Relaxed structures from a DFT study of these cases:
- a regular C-C bond with added 2 F near the interface of SiO2 on the polar faces of 4H-SiC (model 4)
- a regular C-C bond near the interface of SiO2 on the polar faces of 4H-SiC (model 4)

They can include metastable forms and reference structures, such as a clean host or a free molecule. Learned potentials proposed many of the starting structures, and made any amorphous part.

A periodic cell (C92F2H8O62Si118, charge -2), relaxed in r2SCAN:
282
Lattice="11.0972 0 0 -0.4268 11.089 0 -0.2095 -0.4619 25.8273" pbc="T T T"
C 10.206 9.206 0.548
C 8.88 4.109 0.641
C 1.64 0.383 0.7
C 9.73 1.112 0.71
C 6.706 1.907 0.679
C 0.757 3.321 0.697
C 7.172 9.951 0.698
C 4.176 10.655 0.732
C 3.763 2.565 0.815
C 5.914 4.706 0.799
C 2.939 5.525 0.765
C -0.052 6.269 0.751
C 8.037 7.024 0.783
C 5.066 7.727 0.818
C 2.177 8.55 0.754
Si 6.309 0.143 1.258
Si 0.344 1.599 1.337
Si 8.443 2.361 1.297
Si 2.473 3.808 1.348
Si 10.588 4.559 1.337
Si 1.672 6.778 1.299
Si 9.762 7.511 1.305
Si 0.798 9.737 1.305
Si 8.915 10.45 1.263
Si 3.343 0.833 1.369
Si 7.62 5.295 1.366
Si 4.637 5.997 1.357
Si 6.764 8.227 1.389
Si 5.438 3.047 1.508
Si 3.835 8.962 1.509
C 6.34 0.123 3.189
C 0.355 1.593 3.222
C 8.462 2.342 3.203
C 2.482 3.806 3.241
C 10.594 4.55 3.225
C 1.653 6.784 3.208
C 9.756 7.518 3.207
C 0.786 9.719 3.202
C 8.905 10.456 3.178
C 3.346 0.84 3.253
C 5.468 3.053 3.337
C 7.616 5.288 3.25
C 4.647 6.01 3.253
C 6.767 8.249 3.263
C 3.801 8.98 3.337
Si 9.742 1.099 3.84
Si -0.062 6.284 3.845
Si 10.176 9.232 3.847
Si 7.193 9.98 3.849
Si 1.634 0.356 3.863
Si 6.771 1.828 3.886
Si 3.75 2.567 3.904
Si 0.774 3.319 3.866
Si 8.893 4.056 3.87
Si 5.917 4.791 3.907
Si 2.922 5.535 3.861
Si 8.054 7.017 3.872
Si 5.075 7.736 3.913
Si 2.066 8.493 3.878
Si 4.219 10.72 3.894
C 1.633 0.36 5.742
C 9.739 1.1 5.73
C 0.773 3.317 5.742
C 8.892 4.052 5.749
C 2.918 5.538 5.738
C -0.071 6.279 5.73
C 10.171 9.238 5.731
C 7.189 9.981 5.738
C 6.768 1.833 5.765
C 3.763 2.573 5.768
C 5.915 4.795 5.772
C 8.045 7.015 5.75
C 5.061 7.75 5.774
C 2.058 8.499 5.751
C 4.211 10.72 5.766
Si 8.043 0.606 6.405
Si 5.057 1.349 6.415
Si 2.054 2.091 6.393
Si 10.166 2.82 6.395
Si 7.192 3.558 6.412
Si 4.198 4.303 6.389
Si 1.207 5.043 6.372
Si 9.321 5.778 6.384
Si 6.336 6.521 6.406
Si 3.345 7.263 6.387
Si 0.35 8.005 6.382
Si 8.463 8.747 6.384
Si 5.488 9.483 6.406
Si 2.496 10.226 6.391
Si 10.592 10.964 6.381
C 1.206 5.043 8.248
C 11.018 -0.117 8.263
C 8.037 0.609 8.291
C 5.055 1.348 8.297
C 2.057 2.103 8.266
C 10.161 2.821 8.285
C 7.188 3.56 8.3
C 4.199 4.299 8.257
C 9.312 5.777 8.268
C 6.323 6.522 8.276
C 3.342 7.267 8.26
C 0.346 8.008 8.266
C 8.456 8.748 8.27
C 5.484 9.486 8.293
C 2.496 10.231 8.274
Si 1.635 0.386 8.894
Si 9.734 1.097 8.945
Si 3.768 2.581 8.908
Si 0.773 3.326 8.913
Si 8.895 4.055 8.939
Si 5.894 4.793 8.914
Si 2.923 5.528 8.876
Si -0.073 6.267 8.883
Si 8.025 7.014 8.892
Si 5.045 7.76 8.917
Si 2.066 8.5 8.888
Si 10.161 9.253 8.892
Si 7.188 9.983 8.944
Si 4.204 10.716 8.947
Si 6.756 1.835 8.955
C 1.636 0.398 10.75
C 2.925 5.521 10.727
C -0.069 6.267 10.748
C 9.718 1.097 10.843
C 6.752 1.838 10.838
C 3.768 2.578 10.77
C 0.764 3.335 10.791
C 8.897 4.062 10.835
C 5.888 4.793 10.781
C 8.017 7.013 10.753
C 5.038 7.768 10.8
C 2.062 8.496 10.753
C 10.166 9.258 10.761
C 7.189 9.986 10.839
C 4.202 10.711 10.838
Si 1.653 6.747 11.348
Si 9.744 7.513 11.321
Si 0.794 9.761 11.349
Si 0.34 1.609 11.408
Si 2.491 3.799 11.41
Si 7.587 5.284 11.42
Si 4.608 6.029 11.389
Si 6.755 8.258 11.426
Si 6.331 0.128 11.518
Si 3.345 0.874 11.455
Si 8.44 2.346 11.526
Si 5.455 3.064 11.469
Si 10.607 4.576 11.494
Si 3.74 8.985 11.475
Si 8.895 10.452 11.518
C 9.738 7.512 13.135
C 1.685 6.691 13.187
C 0.833 9.802 13.183
C 0.326 1.617 13.263
C 2.621 3.661 13.322
C 7.55 5.278 13.302
C 4.585 6.035 13.264
C 6.763 8.249 13.31
C 6.326 0.116 13.422
C 3.377 1.065 13.379
C 8.405 2.36 13.429
C 5.241 3.034 13.368
C 3.711 8.976 13.414
C 10.635 4.605 13.486
C 8.908 10.421 13.534
C 3.734 2.603 13.616
Si 8.082 7.022 13.809
Si 1.65 0.425 13.862
Si 5.786 4.764 13.897
Si 2.919 5.448 13.873
Si -0.01 6.473 13.921
Si 5.064 7.721 13.914
Si 1.896 8.428 13.907
Si 10.339 9.112 13.929
Si 9.735 1.133 14.006
Si 0.855 3.287 13.961
Si 8.842 4.099 14.02
Si 4.163 10.751 14.041
Si 7.128 9.945 14.062
Si 6.583 1.858 14.233
C 0.372 8.014 15.138
F 5.163 1.496 15.338
O 8.423 7.033 15.425
O 1.417 0.386 15.501
O 5.661 4.921 15.536
O 2.837 5.457 15.515
O 5.372 7.524 15.533
O 10.039 1.209 15.634
O 0.864 3.013 15.605
O 8.662 4.418 15.648
O 4.204 10.256 15.638
O 7.362 2 15.748
O 6.823 9.845 15.707
Si 0.455 1.528 16.161
H 0.383 8.083 16.219
H 3.925 1.611 16.281
Si 8.474 5.801 16.479
Si 5.626 6.237 16.496
Si 5.479 10.119 16.617
F 3.301 1.609 16.995
Si 2.945 5.51 17.117
Si 6.843 1.809 17.258
O 7.061 6.065 17.294
O 9.793 5.834 17.417
O 6.214 0.348 17.497
O 1.486 6.11 17.55
O 4.328 6.319 17.476
O 5.709 2.9 17.654
O 0.503 1.473 17.758
O 3.282 4.152 17.934
O 5.027 9.134 17.862
Si 0.014 6.263 18.221
O 8.068 1.858 18.352
Si 4.563 3.443 18.642
O -0.267 7.827 18.58
Si 0.274 0.925 19.239
O 10.521 10.428 19.21
Si 4.639 9.671 19.344
O 3.952 -0.246 19.387
O 3.874 2.346 19.575
O 0.076 5.31 19.556
O 5.45 4.358 19.695
Si 0.021 8.998 19.65
O 1.616 9.075 19.846
O 10.198 1.831 19.911
Si 8.571 1.956 19.882
O 1.653 1.004 20.082
Si 3.269 0.996 20.146
O 5.95 10.192 20.088
O 2.301 6.533 20.259
O 4.082 8.452 20.282
O 7.966 3.378 20.437
Si 1.127 5.508 20.747
Si 2.578 8.08 20.678
O 8.104 0.77 20.91
Si 6.471 3.889 20.863
O 8.205 9.218 20.939
O 10.575 8.502 21.1
Si 7.105 10.376 21.152
O 1.841 4.193 21.378
O 5.839 2.596 21.605
O 3.695 1.032 21.735
O 8.602 6.723 21.741
Si 9.154 8.244 21.796
O 6.557 5.125 21.908
O 0.432 6.204 22.038
O 2.182 8.23 22.263
Si 4.589 2.138 22.494
O 6.59 10.072 22.66
Si 7.508 6.091 22.763
O 3.78 3.476 22.936
Si 2.457 4.367 22.884
Si 1.417 7.029 23.057
O 2.635 5.941 23.32
O 6.649 7.364 23.385
O 9.186 8.557 23.404
Si 6.26 8.928 23.754
O 5.207 1.526 23.876
O 8.258 5.168 23.908
O 7.652 2.541 24.046
O 4.65 9.019 23.953
O 2.971 -0.356 24.136
O 1.002 1.423 24.099
O 10.117 3.23 24.086
O 1.461 3.92 24.052
O -0.018 10.051 24.067
O 0.331 7.46 24.185
Si 10.372 8.673 24.514
Si 8.654 3.715 24.582
Si 1.474 -0.005 24.674
Si 0.475 2.837 24.68
Si 6.266 2.266 24.853
Si 3.469 9.616 24.87
O 7.049 9.434 25.075
O 5.734 3.828 25.205
O 2.454 8.317 25.19
H 9.524 0.658 25.438
H 3.619 2.115 25.548
H 2.766 5.074 25.503
H -0.267 5.789 25.484
H 7.784 6.569 25.521
H 4.803 7.271 25.553

A periodic cell (C92F2H8O62Si118, charge +1, net moment 1 μB), relaxed in r2SCAN:
282
Lattice="11.0972 0 0 -0.4268 11.089 0 -0.2095 -0.4619 25.8273" pbc="T T T"
C 8.879 4.113 0.64
C 10.207 9.206 0.55
C 1.639 0.386 0.701
C 9.731 1.116 0.711
C 6.706 1.911 0.68
C 0.756 3.323 0.7
C 7.173 9.951 0.693
C 4.176 10.661 0.734
C 3.761 2.57 0.818
C 5.915 4.707 0.794
C 2.939 5.529 0.768
C -0.051 6.271 0.755
C 8.038 7.028 0.785
C 5.065 7.731 0.821
C 2.18 8.556 0.753
Si 6.308 0.15 1.25
Si 0.345 1.603 1.333
Si 8.443 2.368 1.288
Si 2.469 3.813 1.344
Si 10.587 4.562 1.332
Si 1.671 6.785 1.295
Si 9.762 7.517 1.302
Si 0.795 9.744 1.302
Si 8.916 10.455 1.256
Si 3.34 0.838 1.365
Si 7.621 5.3 1.36
Si 4.636 6.003 1.353
Si 6.762 8.232 1.387
Si 5.436 3.051 1.505
Si 3.836 8.971 1.508
C 6.344 0.126 3.19
C 0.358 1.596 3.225
C 8.465 2.346 3.204
C 2.484 3.811 3.247
C 10.597 4.554 3.229
C 1.656 6.789 3.211
C 9.758 7.521 3.211
C 0.791 9.723 3.208
C 8.907 10.459 3.179
C 3.35 0.845 3.258
C 5.47 3.058 3.34
C 7.617 5.291 3.252
C 4.649 6.015 3.256
C 6.769 8.252 3.266
C 3.804 8.985 3.342
Si 9.746 1.101 3.833
Si -0.058 6.287 3.84
Si 10.18 9.235 3.842
Si 7.197 9.982 3.843
Si 1.639 0.361 3.86
Si 6.775 1.831 3.878
Si 3.755 2.571 3.904
Si 0.779 3.321 3.862
Si 8.898 4.058 3.863
Si 5.92 4.795 3.904
Si 2.927 5.538 3.858
Si 8.057 7.019 3.867
Si 5.079 7.739 3.911
Si 2.072 8.496 3.878
Si 4.224 10.725 3.89
C 1.639 0.369 5.75
C 9.743 1.106 5.731
C 0.779 3.321 5.749
C 2.922 5.545 5.746
C -0.065 6.286 5.733
C 10.175 9.245 5.733
C 7.189 9.987 5.741
C 6.77 1.84 5.767
C 3.768 2.581 5.779
C 8.896 4.059 5.751
C 5.917 4.803 5.778
C 8.048 7.022 5.753
C 5.063 7.758 5.783
C 2.064 8.504 5.76
C 4.214 10.728 5.772
Si 8.047 0.61 6.395
Si 5.063 1.354 6.413
Si 2.062 2.097 6.394
Si 10.172 2.825 6.386
Si 7.198 3.565 6.403
Si 4.203 4.309 6.39
Si 1.212 5.048 6.37
Si 9.327 5.784 6.378
Si 6.341 6.528 6.403
Si 3.349 7.266 6.392
Si 0.356 8.01 6.379
Si 8.469 8.752 6.374
Si 5.489 9.491 6.407
Si 2.501 10.231 6.391
Si 10.599 10.97 6.373
C 11.026 -0.106 8.264
C 8.041 0.614 8.287
C 5.062 1.356 8.31
C 2.068 2.112 8.285
C 10.168 2.826 8.288
C 7.195 3.571 8.297
C 4.207 4.311 8.273
C 1.21 5.051 8.256
C 9.318 5.788 8.268
C 6.325 6.537 8.283
C 3.344 7.267 8.281
C 0.352 8.017 8.27
C 8.461 8.759 8.264
C 5.48 9.498 8.309
C 2.498 10.237 8.284
Si 1.639 0.389 8.888
Si 9.734 1.102 8.928
Si 6.772 1.847 8.94
Si 3.785 2.595 8.915
Si 0.771 3.339 8.905
Si 8.9 4.068 8.928
Si 5.91 4.811 8.905
Si 2.919 5.533 8.886
Si -0.07 6.282 8.88
Si 8.031 7.031 8.883
Si 5.044 7.773 8.927
Si 2.067 8.508 8.897
Si 10.165 9.263 8.883
Si 7.191 9.988 8.934
Si 4.197 10.726 8.955
C 8.029 7.037 10.745
C 1.639 0.404 10.758
C 9.723 1.095 10.827
C 6.782 1.844 10.824
C 3.804 2.599 10.809
C 0.761 3.342 10.798
C 8.906 4.074 10.828
C 5.912 4.815 10.777
C 2.92 5.512 10.762
C -0.062 6.282 10.752
C 5.034 7.777 10.818
C 2.067 8.503 10.772
C 10.169 9.271 10.756
C 7.188 9.989 10.826
C 4.187 10.731 10.872
Si 9.749 7.533 11.319
Si 0.789 9.762 11.348
Si 3.328 0.903 11.437
Si 0.326 1.608 11.403
Si 5.531 3.094 11.447
Si 2.482 3.783 11.389
Si 7.613 5.322 11.408
Si 4.614 6.037 11.405
Si 1.652 6.761 11.365
Si 6.755 8.267 11.432
Si 6.34 0.132 11.509
Si 8.472 2.353 11.507
Si 10.6 4.601 11.478
Si 3.739 9.002 11.515
Si 8.889 10.452 11.51
C 9.759 7.537 13.131
C 1.695 6.695 13.208
C 0.817 9.786 13.187
C 0.281 1.602 13.261
C 5.689 3.153 13.323
C 2.472 3.642 13.305
C 7.622 5.356 13.282
C 4.589 6.022 13.277
C 6.76 8.249 13.316
C 6.363 0.124 13.384
C 3.235 1.063 13.369
C 8.486 2.369 13.414
C 10.601 4.651 13.469
C 3.713 9.029 13.456
C 8.898 10.408 13.521
H 4.702 2.937 13.712
Si 8.118 7.064 13.824
Si 1.525 0.367 13.882
C 3.075 2.433 13.876
Si 5.926 4.876 13.901
Si 2.919 5.466 13.908
Si -0.006 6.505 13.94
Si 5.055 7.746 13.946
Si 1.915 8.441 13.939
Si 10.33 9.108 13.946
Si 9.723 1.095 14.005
Si 0.656 3.289 13.977
Si 8.843 4.134 14.022
Si 7.124 9.933 14.068
Si 4.651 -0.217 14.189
Si 6.773 1.841 14.153
F 5.126 1.296 15.113
F 3.203 2.551 15.196
C 0.375 8.032 15.156
O 8.45 7.042 15.434
O 1.418 0.442 15.52
O 5.714 4.949 15.523
O 2.821 5.404 15.522
O 9.996 1.125 15.639
O 0.679 3.033 15.604
O 8.637 4.423 15.638
O 5.367 7.525 15.554
O 7.315 1.979 15.72
O 6.816 9.844 15.702
O 4.191 10.177 15.701
Si 0.374 1.522 16.195
H 0.379 8.086 16.238
Si 8.483 5.808 16.497
Si 5.636 6.241 16.524
Si 5.49 10.078 16.666
Si 2.931 5.475 17.137
Si 6.82 1.803 17.249
O 7.073 6.081 17.308
O 9.814 5.801 17.399
O 6.192 0.346 17.482
O 1.481 6.084 17.545
O 4.322 6.271 17.477
O 5.656 2.887 17.554
O 0.529 1.471 17.77
O 3.265 4.077 17.879
O 5.084 9.09 17.907
Si 0.013 6.241 18.241
O 8.044 1.878 18.327
Si 4.562 3.408 18.614
O -0.276 7.806 18.567
O 10.524 10.408 19.186
Si 0.269 0.901 19.258
O 3.927 -0.313 19.373
O 3.868 2.239 19.439
Si 4.638 9.623 19.383
O 0.066 5.278 19.56
Si 0.016 8.975 19.647
O 5.439 4.309 19.664
O 1.611 9.038 19.837
O 10.184 1.821 19.881
Si 8.558 1.958 19.868
Si 3.267 0.944 20.138
O 1.65 0.976 20.09
O 5.919 10.199 20.127
O 2.281 6.498 20.261
O 4.077 8.399 20.298
O 7.963 3.384 20.413
Si 2.563 8.045 20.685
Si 1.108 5.478 20.764
O 8.094 0.774 20.888
Si 6.468 3.879 20.852
O 8.199 9.224 20.939
O 10.562 8.483 21.09
Si 7.102 10.382 21.165
O 1.828 4.164 21.39
O 5.841 2.578 21.578
O 3.707 1.032 21.711
O 8.581 6.719 21.727
Si 9.14 8.236 21.79
O 6.537 5.122 21.886
O 0.411 6.179 22.048
O 2.161 8.211 22.265
Si 4.598 2.132 22.483
Si 7.486 6.091 22.747
O 6.603 10.088 22.679
O 3.801 3.476 22.917
Si 2.467 4.352 22.886
Si 1.403 7.006 23.058
O 2.627 5.928 23.32
O 6.636 7.364 23.378
O 9.184 8.541 23.402
Si 6.26 8.927 23.751
O 5.211 1.524 23.87
O 8.231 5.173 23.903
O 7.658 2.541 24.049
O 4.65 9.025 23.958
O 2.969 -0.343 24.138
O 0.964 1.411 24.102
O 10.126 3.267 24.087
O 1.501 3.891 24.075
O -0.012 10.033 24.067
O 0.332 7.441 24.2
Si 10.372 8.658 24.505
Si 8.653 3.728 24.57
Si 1.466 -0.008 24.666
Si 0.473 2.838 24.675
Si 6.268 2.267 24.844
Si 3.467 9.624 24.863
O 7.052 9.424 25.081
O 5.733 3.828 25.209
O 2.45 8.327 25.199
H 9.528 0.661 25.438
H 2.764 5.077 25.504
H -0.265 5.792 25.488
H 7.786 6.571 25.521
H 3.618 2.119 25.551
H 4.802 7.277 25.555

A periodic cell (C92F2H8O62Si118, charge +1, net moment 1 μB), relaxed in r2SCAN:
282
Lattice="11.0972 0 0 -0.4268 11.089 0 -0.2095 -0.4619 25.8273" pbc="T T T"
C 8.885 4.123 0.648
C 10.211 9.215 0.55
C 1.641 0.396 0.704
C 9.733 1.127 0.715
C 6.712 1.923 0.689
C 0.76 3.333 0.706
C 7.174 9.962 0.688
C 4.177 10.672 0.738
C 3.765 2.581 0.821
C 5.919 4.721 0.802
C 2.939 5.542 0.773
C -0.051 6.283 0.76
C 8.039 7.038 0.79
C 5.066 7.744 0.826
C 2.178 8.567 0.762
Si 6.312 0.157 1.248
Si 8.917 10.462 1.25
Si 0.347 1.613 1.333
Si 8.448 2.377 1.295
Si 2.474 3.824 1.344
Si 10.591 4.574 1.335
Si 1.672 6.796 1.297
Si 9.762 7.526 1.304
Si 0.798 9.752 1.304
Si 3.343 0.848 1.364
Si 7.625 5.31 1.363
Si 4.639 6.013 1.352
Si 6.765 8.243 1.385
Si 5.441 3.063 1.506
Si 3.836 8.979 1.508
C 6.341 0.14 3.193
C 0.353 1.61 3.228
C 8.462 2.361 3.211
C 2.48 3.826 3.248
C 10.593 4.571 3.232
C 1.65 6.804 3.215
C 9.753 7.537 3.216
C 0.784 9.737 3.211
C 8.903 10.473 3.18
C 3.344 0.858 3.259
C 5.467 3.072 3.343
C 7.615 5.307 3.258
C 4.645 6.03 3.259
C 6.765 8.268 3.269
C 3.799 8.999 3.345
Si 9.74 1.116 3.832
Si 2.919 5.557 3.85
Si -0.065 6.305 3.838
Si 10.172 9.252 3.842
Si 7.192 9.999 3.84
Si 1.63 0.374 3.853
Si 6.77 1.846 3.874
Si 3.748 2.587 3.896
Si 0.77 3.338 3.855
Si 8.893 4.075 3.863
Si 5.915 4.812 3.898
Si 8.051 7.037 3.866
Si 5.073 7.756 3.906
Si 2.063 8.513 3.873
Si 4.218 10.74 3.882
C 1.627 0.38 5.748
C 9.734 1.121 5.74
C 0.765 3.34 5.744
C 2.911 5.564 5.742
C -0.077 6.303 5.739
C 10.166 9.261 5.743
C 7.185 10.004 5.748
C 6.765 1.856 5.769
C 3.757 2.596 5.775
C 8.888 4.075 5.758
C 5.91 4.819 5.778
C 8.04 7.038 5.761
C 5.057 7.775 5.784
C 2.054 8.522 5.762
C 4.207 10.742 5.77
Si 11.014 -0.104 6.374
Si 8.037 0.629 6.396
Si 5.055 1.37 6.394
Si 2.04 2.112 6.368
Si 10.16 2.842 6.383
Si 7.187 3.583 6.397
Si 4.191 4.332 6.366
Si 1.199 5.068 6.359
Si 9.316 5.801 6.379
Si 6.331 6.546 6.395
Si 3.339 7.288 6.378
Si 0.345 8.028 6.378
Si 8.459 8.769 6.378
Si 5.483 9.509 6.396
Si 2.491 10.249 6.381
C 4.188 4.334 8.249
C 11.01 -0.092 8.28
C 8.027 0.636 8.307
C 5.05 1.374 8.296
C 2.031 2.125 8.254
C 10.151 2.844 8.298
C 7.181 3.589 8.306
C 1.195 5.07 8.252
C 9.304 5.801 8.281
C 6.314 6.555 8.285
C 3.334 7.293 8.273
C 0.341 8.033 8.28
C 8.449 8.773 8.282
C 5.477 9.517 8.306
C 2.49 10.258 8.284
Si 3.744 2.608 8.831
Si 1.627 0.406 8.875
Si 9.724 1.122 8.938
Si 6.753 1.869 8.932
Si 0.756 3.359 8.888
Si 8.888 4.081 8.934
Si 5.889 4.828 8.88
Si 2.905 5.559 8.855
Si -0.083 6.295 8.88
Si 8.019 7.04 8.887
Si 5.035 7.794 8.908
Si 2.058 8.527 8.886
Si 10.155 9.275 8.891
Si 7.184 10.006 8.937
Si 4.196 10.742 8.931
C 3.726 2.611 10.689
C 2.903 5.555 10.736
C 1.629 0.424 10.76
C 0.742 3.371 10.801
C 5.875 4.833 10.77
C -0.082 6.297 10.761
C 8.008 7.037 10.762
C 5.027 7.808 10.808
C 2.059 8.53 10.771
C 10.159 9.282 10.776
C 9.707 1.122 10.86
C 6.74 1.881 10.863
C 8.886 4.084 10.857
C 7.182 10.014 10.852
C 4.198 10.75 10.87
Si 5.402 3.11 11.326
Si 2.463 3.836 11.327
Si 9.732 7.539 11.332
Si 3.334 0.922 11.374
Si 0.329 1.636 11.404
Si 7.578 5.311 11.412
Si 4.59 6.077 11.376
Si 1.631 6.79 11.351
Si 6.75 8.278 11.425
Si 0.783 9.781 11.356
Si 6.347 0.161 11.52
Si 8.442 2.371 11.53
Si 10.585 4.616 11.499
Si 3.733 9.02 11.485
Si 8.891 10.469 11.521
C 4.919 3.286 13.144
C 4.547 6.117 13.247
C 1.667 6.743 13.198
C 9.726 7.529 13.152
C 0.834 9.839 13.198
C 0.331 1.637 13.258
C 2.533 3.702 13.303
C 7.518 5.272 13.301
C 6.761 8.245 13.315
C 6.389 0.134 13.442
C 3.385 1.164 13.365
C 3.626 2.696 13.431
C 8.464 2.369 13.48
C 10.609 4.638 13.522
C 3.715 9.059 13.468
C 8.912 10.423 13.56
Si 8.076 7.019 13.828
Si 1.641 0.457 13.858
Si 5.739 4.872 13.884
Si 2.898 5.526 13.867
Si 5.058 7.774 13.932
Si 1.882 8.473 13.945
Si 10.336 9.126 13.949
Si 9.816 1.1 14.041
Si 0.782 3.299 13.985
Si -0.023 6.512 13.953
Si 4.216 10.831 14.004
Si 8.827 4.136 14.062
Si 7.149 9.895 14.082
Si 7.028 1.622 14.399
F 5.672 2.301 14.953
C 0.367 8.046 15.164
O 8.423 6.985 15.434
O 1.527 0.425 15.499
O 5.618 4.955 15.507
O 2.805 5.407 15.484
O 5.328 7.548 15.539
O 10.16 1.167 15.642
O 0.898 3.024 15.613
O 8.557 4.369 15.679
O 6.752 9.79 15.701
O 4.258 10.683 15.666
O 7.639 1.507 15.902
Si 0.544 1.533 16.215
H 0.354 8.107 16.246
H 3.808 0.797 16.456
Si 8.434 5.774 16.524
Si 5.575 6.258 16.512
Si 5.475 10.143 16.667
F 3.455 1.591 16.824
Si 2.937 5.417 17.109
O 7.008 6.072 17.295
Si 7.013 1.674 17.394
O 9.767 5.77 17.425
O 4.258 6.329 17.449
O 1.454 5.93 17.541
O 6.247 0.285 17.635
O 5.908 2.837 17.582
O 0.567 1.479 17.797
O 3.443 4.047 17.802
O 4.919 9.109 17.795
Si 0.001 6.18 18.248
O 8.226 1.761 18.44
O -0.23 7.764 18.537
Si 4.715 3.36 18.567
O -0.498 10.384 19.17
Si 0.347 0.876 19.281
O 4 -0.319 19.422
Si 4.655 9.578 19.354
O 4.007 2.242 19.453
O 5.571 4.288 19.619
O 0.039 5.251 19.59
Si 0.063 8.937 19.623
O 1.659 9.005 19.796
O 10.286 1.751 20.014
Si 8.665 1.903 19.996
O 6.029 10.035 20.019
O 1.743 0.974 20.074
Si 3.355 0.965 20.144
O 2.274 6.463 20.242
O 4.104 8.343 20.255
O 8.054 3.343 20.474
Si 2.588 8.004 20.663
Si 1.104 5.453 20.779
O 8.09 0.722 20.948
Si 6.544 3.863 20.857
O 8.283 9.215 20.937
O -0.482 8.435 21.064
Si 7.125 10.305 21.142
O 1.835 4.145 21.401
O 5.891 2.579 21.584
O 3.756 1.05 21.723
O 8.61 6.707 21.73
Si 9.199 8.21 21.791
O 6.581 5.115 21.875
O 0.426 6.163 22.065
O 2.187 8.189 22.238
Si 4.644 2.151 22.493
O 6.568 10.013 22.627
Si 7.513 6.085 22.756
O 3.845 3.5 22.901
Si 2.493 4.346 22.89
Si 1.426 7.002 23.061
O 2.649 5.924 23.318
O 6.645 7.342 23.386
O 9.22 8.527 23.396
Si 6.251 8.901 23.754
O 5.238 1.536 23.88
O 8.253 5.177 23.913
O 4.644 9.011 23.965
O 2.978 -0.334 24.14
O 0.958 1.411 24.104
O 7.68 2.547 24.059
O 10.147 3.29 24.09
O 1.542 3.874 24.084
O 0.005 10.031 24.066
O 0.357 7.444 24.2
Si 10.394 8.658 24.513
Si 8.672 3.735 24.584
Si 1.473 -0.003 24.672
Si 0.487 2.843 24.683
Si 6.289 2.281 24.859
Si 3.47 9.631 24.871
O 7.05 9.429 25.066
O 5.746 3.839 25.212
O 2.455 8.336 25.203
H 9.526 0.677 25.441
H 2.764 5.092 25.51
H -0.268 5.804 25.493
H 7.786 6.582 25.526
H 3.623 2.133 25.554
H 4.8 7.289 25.561
